Relaxed structures: amorphous SiO2/HfO2 with an oxide layer of 75% Cs and 25% Ca

Each slab has the added oxide between SiO2 below and HfO2 above. Learned potentials melted, quenched and relaxed it. DFT then relaxed only its middle, for up to 12 steps.

A slab (Ca2Cs6Hf24O101Si24), relaxed in r2SCAN:
157
Lattice="10.5 0 0 0 10.5 0 0 0 30" pbc="T T F"
O 9.705 2.914 5.249
O 0.666 5.363 5.167
O 2.442 7.147 5.536
O 4.953 0.424 5.607
O 10.183 0.298 5.676
O 7.594 1.298 5.687
O 0.193 8.203 5.773
O 2.316 9.972 5.774
Si 9.18 1.547 6.025
Si 10.303 4.247 5.982
O 4.221 5.457 6.015
Si 0.956 6.766 5.99
O 5.508 2.968 6.143
O 4.506 8.368 6.235
Si 0.749 9.684 6.239
Si 6.073 1.426 6.29
O 6.653 5.391 6.28
Si 3.874 9.891 6.31
O 9.153 5.271 6.441
Si 3.725 6.947 6.472
Si 5.353 4.503 6.66
O 0.578 3.699 7.304
Si 7.882 5.614 7.286
O 9.308 1.839 7.624
O 0.909 6.389 7.589
O 6.154 0.969 7.855
O 7.91 7.113 7.936
O 0.769 9.697 7.872
O 3.804 10.355 7.874
O 3.369 6.848 8.069
O 5.13 4.514 8.281
Si 10.492 2.656 8.399
O 7.689 4.542 8.507
Si 4.909 0.551 8.824
O 1.204 1.643 8.777
Si 2.011 6.292 8.775
Si 0.998 0.08 9.197
Si 6.322 4.74 9.356
O 4.388 1.953 9.484
O 2.273 4.826 9.452
Si 7.693 7.173 9.594
O 9.897 3.325 9.727
O 6.336 6.269 9.904
O 1.448 7.222 9.976
O 5.176 10.132 10.127
O 10.172 10.494 10.084
O 7.487 8.626 10.231
O 2.215 10.085 10.162
O 8.919 6.453 10.353
O 6.203 3.668 10.548
Si 4.935 2.699 10.805
Si 2.447 4.44 11.024
O 8.019 0.618 11.132
Si 10.119 3.33 11.32
O 3.769 3.625 11.395
Si 7.657 9.601 11.521
Si 9.736 0.35 11.624
O 1.202 3.601 11.577
Si 1.489 7.022 11.583
Si 5.073 0.017 11.708
Si 2.136 9.889 11.78
O 5.377 1.608 11.918
O 2.554 5.822 11.862
O 9.219 4.457 12.025
Si 9.067 6.109 11.962
O 9.811 1.959 12.083
O 2.111 8.334 12.247
O 0.101 6.647 12.275
O 0.836 0.108 12.371
O 9.068 9.445 12.367
O 6.233 9.601 12.392
O 3.604 10.333 12.356
O 7.974 6.642 12.932
Cs 5.035 6.67 13.326
Cs 7.704 2.587 13.962
Cs 1.486 2.704 14.645
Cs 10.284 8.241 14.857
O 3.755 4.763 15.254
O 9.593 1.782 15.936
O 2.824 7.616 16.058
O 0.84 5.206 16.39
Hf 2.787 5.752 16.533
Cs 5.483 3.011 17.021
Cs 6.231 7.579 17.036
O 9.595 7.142 17.516
Ca 2.426 9.145 17.582
Hf 9.763 1.473 17.787
Hf 10.145 5.246 17.966
O 4 5.509 18.139
O 8.896 10.137 18.103
O 1.064 0.4 18.233
O 0.2 3.286 18.344
O 4.357 9.267 18.506
O 8.025 2.23 18.623
O 8.146 5.096 19.021
Hf 9.519 8.481 18.971
O 1.027 5.495 19.314
O 1.095 8.455 19.392
O 7.641 8.173 19.495
O 4.489 3.207 19.59
Hf 4.325 5.23 20.045
Ca 7.733 0.116 20.113
O 5.641 6.861 20.138
Hf 1.054 0.165 20.235
O 10.179 1.703 20.291
Hf 0.951 3.338 20.282
Hf 7.93 3.296 20.268
Hf 4.477 8.567 20.296
O 2.356 1.793 20.471
Hf 7.659 6.458 20.506
O 3.142 6.957 20.506
O 9.639 6.955 20.545
Hf 1.172 6.952 20.728
Hf 4.501 1.744 20.825
O 6.462 1.903 20.751
O 6.402 4.632 20.925
O 9.801 9.71 20.872
O 9.677 4.213 20.992
O 2.616 4.467 21.006
O 2.839 9.775 20.964
O 5.835 9.867 20.973
O 0.956 8.295 22.544
O 7.949 8.295 22.547
O 0.947 3.044 22.562
O 4.45 3.042 22.557
O 7.949 3.046 22.556
O 4.45 8.293 22.554
O 0.953 0.324 22.74
O 7.951 0.323 22.748
O 0.955 5.569 22.746
O 4.453 5.569 22.747
O 7.953 5.573 22.745
O 4.454 0.32 22.753
Hf 2.703 4.454 23.04
Hf 6.203 4.456 23.036
Hf 9.702 4.458 23.041
Hf 2.702 9.707 23.032
Hf 6.203 9.707 23.038
Hf 9.702 9.71 23.026
Hf 0.952 1.789 24.142
Hf 4.453 1.792 24.142
Hf 7.953 1.794 24.14
Hf 0.956 7.046 24.13
Hf 4.454 7.04 24.137
Hf 7.954 7.045 24.133
O 2.702 3.086 24.516
O 6.2 3.087 24.511
O 9.696 3.09 24.518
O 2.697 8.338 24.507
O 6.206 8.335 24.51
O 9.704 8.341 24.497
O 2.699 0.644 24.561
O 6.205 0.644 24.568
O 9.705 0.646 24.558
O 2.705 5.896 24.562
O 6.204 5.894 24.561
O 9.704 5.901 24.56

A slab (Ca2Cs6Hf24O101Si24), relaxed in r2SCAN:
157
Lattice="10.5 0 0 0 10.5 0 0 0 30" pbc="T T F"
O 9.567 7.525 5.175
O 6.724 8.22 5.153
O 1.742 6.793 5.631
O 4.538 7.1 5.674
Si 8.147 7.855 5.943
Si 5.357 8.448 6.092
Si 0.199 6.823 6.153
O 7.968 3.675 6.323
O 10.166 5.298 6.403
Si 3.17 6.574 6.403
O 4.016 9.436 6.434
O 6.979 1.038 6.616
O 5.403 3.307 6.603
O 3.407 5.007 6.654
O 8.493 9.266 6.725
O 7.877 6.436 6.787
Si 6.842 2.643 6.951
Si 8.683 5.002 7.009
O 6.141 8.973 7.449
Si 7.304 10.127 7.436
Cs 1.201 2.121 7.475
Si 4.506 4.257 7.57
O 0.11 7.643 7.555
O 3.148 7.397 7.807
Si 3.329 9.028 7.882
O 1.824 9.548 8.132
O 5.345 5.358 8.483
O 6.963 2.756 8.561
O 3.683 3.305 8.581
O 8.854 4.557 8.582
Si 0.592 8.653 8.719
O 7.638 0.006 8.963
O 9.391 1.949 9.209
O 4.172 9.455 9.198
O 10.077 9.801 9.202
Si 8.32 3.216 9.381
Si 8.988 0.393 9.768
O 1.235 7.929 10.047
Si 5.387 5.318 10.127
O 4.143 1.442 10.165
Si 3.553 2.917 10.163
O 1.999 2.945 10.531
Si 4.088 10.368 10.542
O 7.881 3.607 10.848
O 4.533 4.112 10.77
O 6.087 6.415 10.895
O 2.637 9.967 11.102
O 8.546 0.359 11.279
Si 1.879 8.573 11.466
O 5.329 10.098 11.483
O 10.294 3.582 11.775
Si 1.173 2.718 12.007
O 0.671 1.161 12.057
Si 8.744 3.678 12.318
O 2.916 7.641 12.302
O 0.617 9.021 12.346
Si 8.284 0.685 12.9
O 8.303 2.28 13.036
Si 5.279 0.043 13.101
O 2.11 3.203 13.149
O 8.397 4.922 13.176
Cs 7.368 7.497 13.179
Si 0.531 10.456 13.173
O 6.905 0.043 13.417
O 4.548 1.383 13.421
O 9.467 10.395 13.631
O 4.659 9.19 13.743
Cs 5.188 4.179 13.866
Si 3.616 7.942 13.858
Cs 0.803 5.716 14.092
O 1.572 0.111 14.341
O 4.386 6.743 14.525
O 2.308 8.293 14.754
Ca 2.846 2.053 15.063
O 2.444 4.312 15.909
Si 1.985 9.471 15.898
O 8.901 1.153 16.063
O 3.246 10.472 16.186
O 0.963 2.067 16.413
O 0.466 9.932 16.471
Si 10.297 0.984 16.746
Cs 7.426 3.388 16.709
Cs 7.711 9.18 16.743
Ca 3.815 6.866 17.05
O 4.46 2.313 17.155
O 2.039 8.362 17.221
Hf 1.309 3.855 17.418
Hf 4.185 0.442 17.95
O 4.861 8.93 17.944
O 9.921 3.697 18.023
O 5.291 5.442 18.142
O 10.205 0.694 18.365
O 2.571 5.357 18.424
O 6.11 0.45 18.733
Hf 4.185 3.681 18.656
Hf 0.891 9.238 18.717
O 2.396 0.13 18.826
O 2.245 2.888 18.824
O 9.448 5.968 18.952
O 9.417 8.962 19.3
O 6.031 3.525 19.543
Hf 5.582 8.859 19.809
O 4.159 1.908 19.887
Hf 9.564 3.985 19.93
O 7.107 7.441 19.923
O 1.108 7.655 19.93
O 8.202 2.293 20.036
Hf 5.948 5.641 20.054
O 4.362 7.245 20.074
Hf 9.372 0.646 20.212
Hf 2.447 6.215 20.234
Hf 2.09 1.471 20.317
Hf 6.22 1.622 20.318
Hf 9.145 7.203 20.279
O 0.268 2.32 20.471
O 4.088 4.797 20.683
O 0.759 4.976 20.739
O 0.761 10.301 20.712
O 7.857 5.016 20.755
O 4.401 10.063 20.773
O 7.543 10.305 20.77
O 2.45 0.969 22.361
O 5.962 0.97 22.358
O 9.455 0.976 22.358
O 2.459 6.218 22.353
O 5.954 6.221 22.355
O 9.454 6.223 22.353
O 2.456 3.689 22.549
O 5.955 3.691 22.545
O 9.454 8.946 22.549
O 9.455 3.696 22.553
O 2.453 8.941 22.55
O 5.955 8.943 22.555
Hf 0.706 4.808 22.836
Hf 4.205 4.807 22.836
Hf 7.704 4.81 22.835
Hf 0.704 10.061 22.842
Hf 4.204 10.055 22.841
Hf 7.705 10.061 22.843
Hf 2.454 2.222 23.944
Hf 5.956 2.224 23.94
Hf 9.455 2.223 23.944
Hf 2.454 7.469 23.939
Hf 5.954 7.47 23.942
Hf 9.454 7.473 23.938
O 0.702 0.928 24.319
O 4.207 0.926 24.31
O 7.709 0.929 24.318
O 0.707 6.177 24.307
O 4.205 6.174 24.311
O 7.704 6.178 24.31
O 0.706 3.371 24.367
O 4.206 3.369 24.366
O 7.702 3.372 24.365
O 0.703 8.618 24.366
O 4.201 8.617 24.369
O 7.705 8.619 24.368

A slab (Ca2Cs6Hf24O101Si24), relaxed in r2SCAN:
157
Lattice="10.5 0 0 0 10.5 0 0 0 30" pbc="T T F"
O 8.241 4.316 5.23
O 0.232 5.026 5.349
O 5.349 4.508 5.362
O 10.277 2.437 5.751
O 2.716 5.594 5.763
O 0.695 7.567 5.819
Si 9.689 3.949 5.935
Si 6.854 4.629 6.044
O 0.072 10.287 5.998
O 8.18 1.117 6.191
Si 1.188 6.043 6.166
O 2.595 9.152 6.178
Si 3.985 4.705 6.288
O 5.634 1.477 6.411
Si 9.772 1.103 6.549
O 3.477 3.138 6.526
Si 0.996 9.025 6.486
O 6.851 6.189 6.554
O 5.046 8.304 6.991
Si 7.044 1.832 7.106
Si 4.295 1.884 7.223
O 6.988 3.467 7.196
Si 3.743 9.258 7.327
O 3.729 0.395 7.541
O 4.532 5.652 7.538
Si 5.669 6.847 7.493
O 9.613 4.097 7.562
O 0.929 5.877 7.777
O 0.747 9.041 8.097
O 9.845 1.242 8.201
O 7.288 1.22 8.602
O 4.702 2.615 8.608
Si 10.188 5.199 8.601
O 3.22 8.6 8.72
O 8.946 6.193 8.885
O 6.398 7.083 8.918
Si 8.694 1.543 9.342
Si 1.704 8.541 9.327
Si 7.909 7.225 9.562
O 8.478 8.777 9.59
O 8.918 3.087 9.83
O 1.516 7.038 9.829
O 0.242 4.833 10.112
Si 4.67 2.133 10.202
O 3.245 1.365 10.522
O 0.858 2.45 10.515
O 5.833 1.14 10.731
O 1.563 9.419 10.664
O 8.522 0.804 10.776
Si 10.092 3.393 10.922
O 4.726 3.523 11.015
Si 1.299 5.967 11.019
O 2.671 5.118 11.119
O 7.89 7.207 11.225
Si 8.409 8.832 11.267
Si 1.997 1.822 11.474
Si 7.111 0.796 11.734
Cs 4.468 7.601 11.883
O 7.128 9.615 11.898
O 9.799 9.194 12.019
Si 3.647 4.171 12.063
Si 0.866 9.638 12.126
O 0.611 6.494 12.279
O 1.202 0.719 12.353
O 9.725 3.626 12.391
O 2.651 2.902 12.511
O 7.063 1.527 13.104
O 4.314 4.936 13.242
O 1.659 8.998 13.367
Cs 7.394 4.941 13.665
Cs 0.93 4.644 14.32
Cs 5.175 10.091 14.602
Si 1.734 8.43 14.908
O 3.135 7.64 15.001
O 0.387 7.551 15.143
Cs 4.249 2.917 15.633
Cs 9.069 1.831 16.132
O 8.415 8.234 16.058
O 1.702 9.571 16.09
O 5.734 5.324 16.342
Si 9.697 7.298 16.271
O 2.969 5.122 16.427
O 9.516 5.725 16.368
O 5.61 8.109 16.411
Hf 4.146 6.673 16.546
Ca 1.118 5.412 17.408
Hf 7.1 8.711 17.542
O 10.462 7.727 17.735
O 5.83 10.412 17.766
O 0.276 3.423 17.95
O 2.666 7.381 17.961
Hf 1.485 9.067 18.039
O 8.528 10.133 18.044
Hf 6.374 4.963 18.124
O 7.781 3.57 18.343
O 7.457 6.885 18.611
O 4.881 3.635 18.657
O 4.92 6.574 18.753
O 3.226 10.27 18.873
O 0.485 10.492 19.192
Hf 5.371 0.014 19.591
O 1.94 4.971 19.67
Ca 9.526 6.883 19.701
Hf 0.354 3.451 19.794
O 6.831 9.037 19.828
Hf 8.784 10.446 19.904
Hf 3.05 6.907 19.951
O 6.961 1.294 20.076
O 1.897 2.213 20.135
Hf 3.563 3.513 20.076
O 1.774 8.442 20.138
Hf 7.672 3.205 20.257
O 6.76 5.056 20.333
Hf 6.174 7.058 20.279
Hf 2.1 0.209 20.367
O 9.478 1.94 20.518
O 4.28 1.578 20.648
O 9.56 4.811 20.581
O 4.505 8.384 20.636
O 9.465 8.778 20.715
O 4.232 5.312 20.774
O 2.991 3.419 22.282
O 8.241 3.413 22.283
O 2.99 6.914 22.282
O 8.239 6.917 22.282
O 2.989 10.413 22.281
O 8.239 10.415 22.284
O 0.27 3.414 22.479
O 5.519 3.414 22.48
O 0.268 6.91 22.479
O 5.519 6.916 22.478
O 0.266 10.413 22.479
O 5.52 10.415 22.479
Hf 4.407 1.664 22.763
Hf 9.655 1.664 22.765
Hf 4.405 5.165 22.766
Hf 9.655 5.162 22.766
Hf 4.405 8.666 22.765
Hf 9.654 8.662 22.765
Hf 1.743 3.414 23.869
Hf 6.992 3.414 23.869
Hf 1.742 6.911 23.869
Hf 6.991 6.915 23.868
Hf 1.741 10.412 23.866
Hf 6.993 10.414 23.87
O 3.039 1.666 24.234
O 8.29 1.667 24.241
O 3.039 5.167 24.241
O 8.287 5.165 24.237
O 3.04 8.664 24.239
O 8.29 8.665 24.241
O 0.598 1.664 24.292
O 5.847 1.664 24.294
O 0.596 5.162 24.295
O 5.846 5.166 24.293
O 0.598 8.662 24.289
O 5.848 8.667 24.292

A slab (Ca2Cs6Hf24O101Si24), relaxed in r2SCAN:
157
Lattice="10.5 0 0 0 10.5 0 0 0 30" pbc="T T F"
O 6.974 1.133 5.151
O 4.211 0.313 5.332
O 9.504 0.503 5.341
O 8.792 3.213 5.341
O 1.548 0.157 5.375
Si 8.408 1.641 5.739
O 10.424 8.464 5.869
Si 5.689 0.572 6.002
Si 2.854 0.858 6.047
O 9.564 5.928 5.989
Si 0.152 10.073 6.034
O 3.076 2.492 6.122
Si 8.686 4.574 6.286
O 7.142 5.053 6.268
O 6.045 9.573 6.496
Si 9.586 7.378 6.766
O 4.683 4.481 6.884
O 8.088 7.968 6.865
O 5.433 1.809 7.038
Si 4.251 2.934 7.184
Si 5.97 5.375 7.331
O 8.391 1.663 7.374
O 5.741 6.997 7.41
Si 6.633 8.383 7.409
O 2.651 0.529 7.657
O 0.504 2.255 7.712
O 0.215 10.229 7.67
O 9.149 4.119 7.78
Si 9.465 2.589 8.176
Si 1.196 0.878 8.291
O 10.138 7.206 8.299
O 3.826 2.789 8.723
O 6.43 4.784 8.767
O 6.766 9.087 8.851
O 9.228 2.251 9.717
O 1.855 4.374 9.727
O 1.03 1.075 9.901
Si 10.344 7.442 9.886
Si 3.21 3.537 9.991
Si 5.932 4.663 10.313
O 8.928 8.149 10.348
O 1.217 8.296 10.303
Si 7.54 9.052 10.292
O 4.325 4.587 10.482
O 10.444 6.003 10.647
O 3.92 7.772 10.618
Si 10.409 1.932 10.774
O 7.936 10.495 10.856
O 6.616 3.396 11.024
O 6.178 6.102 11.03
O 2.995 2.436 11.144
Si 0.989 4.795 11.075
Si 2.6 8.616 11.152
O 3.022 10.188 11.208
O 0.195 3.39 11.412
O 6.431 8.525 11.356
Si 5.281 7.398 11.451
O 5.165 1.21 11.791
Si 3.535 1.077 11.946
O 9.966 1.032 12.037
Si 6.167 2.421 12.302
O 1.858 5.105 12.339
Si 8.454 0.41 12.361
O 2.371 8.159 12.708
O 7.547 1.702 12.827
O 4.846 7.261 13.009
Cs 8.375 6.811 13.263
O 2.959 1.347 13.399
O 5.497 3.318 13.422
Ca 3.299 3.722 13.384
O 8.598 9.804 13.473
Si 3.48 7.677 13.825
Cs 0.954 10.144 14.412
Cs 9.873 3.375 14.521
O 2.952 6.305 14.521
O 3.733 8.76 14.956
O 3.057 4.003 15.647
O 7.963 5.222 15.793
Si 2.46 5.464 15.823
O 0.857 5.442 16.161
Cs 5.795 3.186 16.317
Cs 7.858 10.146 16.32
Ca 4.407 7.984 16.872
O 9.645 1.837 17.152
O 2.887 6.355 17.167
Cs 2.268 1.776 17.413
Hf 7.976 5.894 17.489
O 6.513 7.273 17.5
O 9.66 7.026 17.802
Hf 1.02 6.026 18.117
O 8.15 4.26 18.738
O 0.425 4.223 18.759
O 4.794 9.144 18.765
Hf 9.502 2.581 18.862
O 0.532 9.313 19.113
O 7.764 9.153 19.241
O 4.187 3.425 19.254
O 5.938 5.556 19.459
Hf 6.192 7.641 19.518
O 2.373 5.659 19.672
Hf 9.539 8.095 19.651
O 8.053 1.593 19.816
O 0.412 1.718 20.024
O 0.163 6.515 20.182
O 2.935 0.764 20.272
O 7.962 6.732 20.274
Hf 4.158 5.273 20.453
O 4.414 7.263 20.468
O 5.571 0.808 20.628
Hf 7.549 4.786 20.62
Hf 4.178 9.568 20.599
Hf 7.501 0.006 20.737
Hf 4.21 2.266 20.748
Hf 0.821 4.7 20.75
Hf 0.944 10.449 20.682
O 9.412 3.993 21.185
O 9.476 9.449 21.238
O 2.606 3.734 21.324
O 5.818 3.795 21.304
O 2.363 9.035 21.306
O 6.084 8.955 21.267
O 0.702 5.128 22.901
O 4.194 5.128 22.898
O 7.706 5.126 22.901
O 0.701 10.376 22.894
O 4.198 10.375 22.893
O 7.706 10.376 22.895
O 0.699 2.6 23.096
O 4.197 2.599 23.093
O 7.702 2.598 23.09
O 0.698 7.847 23.094
O 4.2 7.848 23.094
O 7.698 7.846 23.09
Hf 2.448 3.715 23.385
Hf 5.949 3.712 23.377
Hf 9.451 3.716 23.383
Hf 2.448 8.962 23.376
Hf 5.95 8.963 23.378
Hf 9.449 8.964 23.376
Hf 0.699 1.124 24.481
Hf 4.198 1.123 24.48
Hf 7.701 1.127 24.48
Hf 0.698 6.377 24.487
Hf 4.197 6.376 24.485
Hf 7.699 6.379 24.484
O 5.946 5.081 24.849
O 5.95 10.331 24.849
O 2.448 2.27 24.911
O 5.95 2.272 24.903
O 9.448 2.274 24.91
O 2.451 5.08 24.861
O 9.454 5.082 24.86
O 2.447 7.524 24.908
O 5.95 7.524 24.911
O 9.445 7.525 24.908
O 2.451 10.327 24.85
O 9.452 10.33 24.851

A slab (Ca2Cs6Hf24O101Si24), relaxed in r2SCAN:
157
Lattice="10.5 0 0 0 10.5 0 0 0 30" pbc="T T F"
O 3.003 5.303 5.169
O 2.218 7.992 5.202
O 0.328 6.162 5.402
O 0.389 10.054 5.439
O 3.007 0.001 5.732
O 3.948 2.685 5.723
Si 1.937 6.441 5.707
O 8.006 0.011 5.86
O 5.602 4.932 5.949
O 9.13 8.247 5.928
Si 4.059 4.326 6.015
Si 1.809 9.397 5.965
O 8.254 5.712 6.167
Si 9.46 9.825 6.223
Si 9.542 6.713 6.28
Si 3.913 1.186 6.441
O 5.473 0.71 6.598
Si 6.841 5.403 6.947
Si 6.946 0.243 7.104
O 2.064 6.485 7.332
O 3.537 4.511 7.496
O 1.465 8.93 7.527
O 9.767 10.467 7.713
O 6.519 6.773 7.77
O 10.076 6.903 7.807
O 3.166 1.264 7.887
O 7.048 4.171 8.002
O 6.835 9.361 7.973
O 7.665 1.368 8.055
Si 1.074 7.456 8.168
Si 9.141 1.09 8.729
Si 6.793 7.977 8.829
O 10.055 2.446 8.965
Si 3.328 4.219 9.096
Si 0.101 3.881 9.207
O 1.61 4.205 9.219
O 9.352 4.817 9.4
Si 3.388 1.285 9.489
Si 7.713 4.375 9.466
O 3.92 2.806 9.588
O 1.162 7.075 9.701
O 5.457 8.169 9.749
O 4.473 0.179 9.927
O 8.085 8.011 9.851
O 2.814 8.685 10.143
O 8.82 0.534 10.16
O 3.974 5.138 10.243
O 1.994 1.299 10.343
O 7.597 3.021 10.3
O 7.021 5.559 10.291
Si 4.316 9.099 10.447
O 0.621 9.625 10.739
Si 1.309 8.132 10.963
Si 8.708 8.068 11.397
Si 1.238 0.404 11.487
O 10.207 7.53 11.551
Si 8.877 0.575 11.76
Si 7.036 2.986 11.847
O 5.433 3.224 11.845
Si 4.35 4.576 11.819
Si 6.954 5.747 11.931
O 10.385 1.14 12.116
O 4.481 9.098 12.064
O 8.512 9.543 12.134
O 5.398 5.772 12.335
O 7.752 7.076 12.316
O 7.741 1.609 12.393
O 2.062 7.933 12.427
O 7.655 4.366 12.527
O 2.291 0.01 12.639
O 3.091 4.339 12.696
Si 3.123 9.079 13.027
Cs 0.527 5.81 13.905
O 3.51 8.98 14.533
Cs 3.359 2.03 14.579
Cs 6.875 9.741 14.988
Cs 4.932 6.319 15.549
O 9.53 8.683 15.889
O 5.671 2.004 16.154
Cs 1.732 8.092 16.645
Cs 8.998 3.123 16.689
O 6.924 7.447 17.118
O 6.589 4.596 17.311
Hf 8.817 7.713 17.4
O 9.915 5.943 17.466
O 3.66 4.29 17.578
Hf 5.265 3.146 17.672
O 8.739 9.254 18.896
O 4.918 1.488 18.987
Hf 6.745 5.592 19.023
O 8.684 1.45 19.131
O 1.307 4.149 19.115
O 4.842 6.531 19.095
O 1.226 9.293 19.075
Ca 6.844 0.17 19.204
O 1.202 1.44 19.154
O 1.574 6.63 19.2
Ca 3.028 0.178 19.26
Hf 3.076 5.238 19.349
O 8.448 6.743 19.336
O 8.336 4.245 19.47
Hf 10.192 5.375 19.471
Hf 10.226 0.051 19.609
O 5.671 3.962 19.711
O 3.392 8.94 20.532
O 6.556 8.98 20.569
Hf 1.412 2.737 20.674
Hf 8.577 2.669 20.728
O 3.226 3.793 20.715
Hf 1.508 7.995 20.679
Hf 4.838 2.484 20.805
Hf 4.939 7.705 20.777
Hf 8.404 8.071 20.789
O 10.235 3.85 21.01
O 10.253 6.615 21.138
O 10.162 9.155 21.094
O 3.166 1.324 21.206
O 10.177 1.332 21.249
O 6.73 1.602 21.154
O 3.198 6.477 21.211
O 6.679 6.458 21.182
O 1.444 2.485 22.869
O 4.946 2.482 22.872
O 8.443 2.483 22.869
O 1.453 7.731 22.853
O 4.947 7.73 22.856
O 8.45 7.734 22.855
O 8.448 5.204 23.048
O 1.448 5.203 23.053
O 4.95 5.201 23.055
O 1.449 10.457 23.057
O 4.948 10.455 23.06
O 8.447 10.457 23.063
Hf 3.2 6.318 23.336
Hf 6.698 6.32 23.334
Hf 10.199 6.321 23.334
Hf 3.198 1.071 23.351
Hf 6.697 1.072 23.356
Hf 10.199 1.072 23.352
Hf 8.447 3.739 24.449
Hf 1.45 8.98 24.441
Hf 4.948 8.979 24.444
Hf 8.449 8.981 24.445
Hf 1.446 3.737 24.451
Hf 4.948 3.736 24.454
O 3.194 2.438 24.826
O 6.699 2.441 24.829
O 10.196 2.443 24.825
O 3.198 7.682 24.811
O 6.702 7.687 24.807
O 10.201 7.688 24.807
O 3.198 4.88 24.869
O 6.699 4.885 24.869
O 10.195 4.886 24.868
O 3.198 10.124 24.873
O 6.695 10.128 24.878
O 10.201 10.129 24.873

A slab (Ca2Cs6Hf24O101Si24), relaxed in r2SCAN:
157
Lattice="10.5 0 0 0 10.5 0 0 0 30" pbc="T T F"
O 7.656 1.917 5.425
O 2.867 2.865 5.39
O 5.545 3.432 5.356
O 0.218 3.483 5.352
O 0.972 0.906 5.488
O 0.403 8.743 5.545
O 8.999 10.304 5.545
O 10.279 6.094 5.662
O 8.203 4.44 5.761
Si 1.363 2.436 5.879
Si 7.058 3.302 5.973
Si 9.795 4.607 6.112
O 2.228 7.192 6.075
Si 0.024 10.211 6.066
Si 4.264 2.882 6.236
Si 7.805 0.562 6.29
Si 0.621 7.326 6.285
O 6.435 10.212 6.286
O 4.045 9.175 6.535
O 4.459 1.349 6.765
Si 3.308 7.849 7.083
Si 5.028 10.358 7.068
O 4.31 6.599 7.373
O 1.403 2.57 7.5
O 6.815 3.069 7.544
O 4.238 3.925 7.493
O 10.083 4.404 7.724
O 0.079 10.281 7.704
O 8.265 0.832 7.835
O 2.075 5.135 7.905
O 0.199 7.421 7.87
Si 3.682 5.298 8.127
Si 1.043 3.939 8.3
O 2.537 8.238 8.472
O 5.268 10.115 8.647
Si 9.358 0.05 8.756
Si 6.997 3.099 9.143
Si 1.152 7.745 9.14
O 8.575 9.318 9.443
O 3.53 1.54 9.509
O 8.56 2.988 9.507
O 6.674 4.583 9.698
O 4.045 5.478 9.673
Si 4.902 0.819 9.758
O 6.163 1.886 9.83
O 0.724 3.39 9.804
O 10.066 1.008 9.9
O 1.233 6.456 10.101
O 0.761 8.966 10.155
Si 9.864 2.599 10.3
O 7.764 6.944 10.329
Ca 1.882 0.591 10.459
Si 8.07 8.48 10.762
Si 7.138 5.553 10.915
O 4.373 7.852 10.916
Si 4.284 6.239 11.085
O 4.656 10.482 11.177
O 6.738 9.043 11.441
O 5.722 5.792 11.715
Si 1.446 6.214 11.713
O 9.273 8.62 11.846
Si 0.377 8.929 11.819
Si 5.145 9.03 11.766
O 9.76 2.807 11.879
O 8.231 4.911 11.889
O 2.99 5.788 11.955
O 0.417 5.096 12.153
O 1.116 7.623 12.445
O 0.938 10.292 12.37
Si 9.568 4.3 12.646
O 4.786 8.918 13.305
O 9.482 4.206 14.186
Cs 3.843 1.082 14.463
Cs 9.522 1.31 14.687
O 3.653 6.835 14.655
Si 4.652 8.047 14.783
Cs 6.058 4.826 14.989
O 6.203 7.681 15.242
O 6.878 0.194 15.593
Cs 1.657 4.782 15.631
Cs 1.405 8.697 15.885
O 4.297 9.221 15.898
O 7.963 2.993 16.467
O 4.846 2.469 16.692
Hf 6.33 9.086 16.744
Hf 6.683 1.667 16.874
Cs 8.932 6.024 16.937
O 7.841 8.496 17.856
O 5.628 0.166 18.101
O 0.242 4.323 18.099
O 2.907 4.565 18.131
O 0.193 0.68 18.233
O 8.008 0.778 18.221
O 0.05 8.193 18.241
O 3.03 0.914 18.331
O 2.794 7.884 18.304
O 5.339 7.918 18.293
Ca 9.387 2.626 18.353
O 5.386 4.575 18.422
Hf 3.959 2.854 18.549
Hf 3.948 6.198 18.79
Hf 3.856 9.614 18.8
Hf 9.339 9.71 18.756
O 7.687 6.142 19.614
O 7.567 2.766 19.702
Hf 1.187 4.462 19.784
Hf 6.668 0.83 19.916
Hf 1.401 1.009 19.858
O 2.454 2.775 19.926
Hf 6.646 4.499 19.948
Hf 1.223 7.823 19.863
Hf 6.714 7.86 19.878
O 2.519 6.137 20.125
O 2.418 9.662 20.145
O 5.134 2.439 20.167
O 7.781 9.607 20.195
O 0.005 2.621 20.344
O 0.03 6.187 20.359
O 5.224 6.268 20.38
O 5.186 9.662 20.353
O 10.445 9.65 20.401
O 1.11 0.905 21.995
O 6.359 0.904 21.993
O 1.112 4.406 21.996
O 6.362 4.406 21.995
O 1.111 7.904 21.995
O 6.361 7.904 21.996
O 3.832 0.903 22.189
O 9.083 0.902 22.189
O 3.832 4.401 22.19
O 9.083 4.402 22.191
O 3.833 7.9 22.191
O 9.082 7.902 22.191
Hf 4.946 2.651 22.478
Hf 10.198 2.651 22.479
Hf 4.947 6.152 22.48
Hf 10.197 6.153 22.479
Hf 4.946 9.652 22.478
Hf 10.196 9.652 22.477
Hf 2.36 0.9 23.579
Hf 7.61 0.9 23.579
Hf 2.361 4.4 23.581
Hf 7.611 4.4 23.58
Hf 2.361 7.899 23.58
Hf 7.611 7.9 23.579
O 1.064 2.654 23.953
O 3.506 2.65 24.004
O 6.315 2.654 23.951
O 8.757 2.65 24.003
O 3.505 6.148 24.003
O 8.755 6.15 24.002
O 1.064 6.156 23.955
O 6.314 6.154 23.954
O 8.756 9.65 24.001
O 1.065 9.654 23.952
O 3.506 9.65 24.001
O 6.314 9.655 23.951
